Relaxed surfaces of Zn2As2O7 (C2/c)

Miller indices refer to the conventional cell with roughly a = 7.2 Å, b = 8.3 Å, c = 9.9 Å, beta = 111.0°. A slab's termination, or an adsorbate's site, needn't be the most stable one. Unless it was free, the lattice is the bulk crystal's, which may come from another functional.

A (100) slab (16 As, 56 O and 16 Zn atoms), relaxed in r2SCAN with the first 40 atoms held:
88
Lattice="8.3882 0 0 0 10.0176 0 0 0 28.6226" pbc="T T F"
O 2.201 0.576 11.271
O 6.187 5.585 11.271
Zn 7.841 4.324 11.408
Zn 0.547 9.333 11.408
O 3.432 3.083 11.525
O 4.957 8.092 11.525
O 0.716 2.789 11.939
O 7.672 7.798 11.939
O 5.745 1.094 12.692
O 2.643 6.103 12.692
O 7.672 4.407 13.446
O 0.716 9.416 13.446
O 4.957 4.114 13.86
O 3.432 9.123 13.86
Zn 0.547 2.873 13.976
Zn 7.841 7.881 13.976
O 2.201 1.612 14.114
O 6.187 6.621 14.114
As 6.265 0.836 14.339
As 6.318 4.95 14.284
As 2.123 5.845 14.339
As 2.071 9.959 14.284
O 1.993 4.175 14.509
O 6.395 9.183 14.509
Zn 3.647 2.914 14.646
Zn 4.741 7.923 14.646
O 7.626 1.672 14.763
O 0.763 6.681 14.763
O 4.91 1.379 15.177
O 3.478 6.388 15.177
O 6.837 4.692 15.93
O 1.551 9.701 15.93
O 3.478 2.997 16.684
O 4.91 8.006 16.684
O 0.763 2.703 17.098
O 7.626 7.712 17.098
Zn 4.741 1.462 17.214
Zn 3.647 6.471 17.214
O 6.395 0.201 17.352
O 1.993 5.21 17.352
O 3.353 1.626 7.376
O 2.36 4.347 7.381
O 5.036 6.635 7.376
O 6.028 9.356 7.381
Zn 4.718 0.583 8.128
Zn 3.67 5.592 8.128
As 2.997 3.033 8.194
As 5.392 8.042 8.194
O 4.431 3.691 8.831
O 3.957 8.7 8.831
O 1.776 2.587 9.405
O 6.613 7.596 9.405
O 4.955 0.846 10.136
O 3.433 5.855 10.136
O 7.645 0.527 10.646
O 0.743 5.535 10.646
Zn 4.747 4.264 10.73
Zn 3.641 9.273 10.73
O 6.421 3.033 10.862
O 1.967 8.042 10.862
As 6.282 1.367 11.043
As 2.106 6.376 11.043
As 2.078 2.255 11.1
As 6.31 7.264 11.1
As 2.116 3.531 17.523
As 6.272 8.54 17.523
As 6.3 4.419 17.579
As 2.088 9.428 17.579
O 6.162 2.753 17.761
O 2.227 7.762 17.761
Zn 7.835 1.522 17.892
Zn 0.553 6.531 17.892
O 3.451 0.251 17.977
O 4.937 5.26 17.977
O 7.628 4.94 18.487
O 0.761 9.949 18.487
O 2.418 3.199 19.218
O 5.97 8.208 19.218
O 8.151 2.096 19.791
O 0.237 7.104 19.791
As 1.197 2.753 20.429
As 7.191 7.762 20.429
Zn 0.524 0.194 20.495
Zn 7.864 5.203 20.495
O 1.834 1.439 21.242
O 0.841 4.16 21.247
O 6.554 6.448 21.242
O 7.547 9.169 21.247

A (001) slab (8 As, 28 O and 8 Zn atoms), relaxed in r2SCAN:
44
Lattice="5.4831 0 0 -0.9332 5.4031 0 0 0 32.0029" pbc="T T F"
O 1.199 2.984 7.6
Zn 3.022 2.784 7.724
O 4.282 4.139 7.886
O 3.724 1.044 8.026
As 0.176 3.685 8.705
O 0.81 5.138 9.403
As 3.242 0.624 9.565
O -0.226 2.788 10.084
O 2.574 2.001 10.313
O 3.391 5.242 10.537
Zn 3.631 3.461 11.282
Zn 0.896 1.931 11.521
O 1.142 0.202 12.375
O 1.936 3.444 12.44
O 4.717 2.503 12.654
As 1.279 4.742 13.287
O 3.66 0.217 13.718
As 4.291 1.794 14.124
O 0.645 4.191 14.747
O 0.194 1.354 14.967
O 3.278 2.721 15.043
Zn 1.511 2.646 15.846
Zn -0.471 5.1 16.157
O 1.779 0.989 17.035
O 3.245 5.025 16.96
O 0.395 3.556 17.256
As 3.165 0.549 17.879
O 3.797 2.126 18.285
As -0.239 3.004 18.716
O 1.806 5.243 19.349
O 0.831 2.141 19.628
O 4.587 4.302 19.563
Zn 1.077 0.412 20.481
Zn 2.892 4.285 20.721
O 3.132 2.505 21.465
O 4.882 0.342 21.69
O 1.266 4.958 21.919
As 4.214 1.719 22.438
O 0.23 2.608 22.6
As 0.864 4.061 23.298
O 3.732 1.299 23.977
O 2.241 3.607 24.117
Zn 3.501 4.962 24.279
O -0.159 4.762 24.403
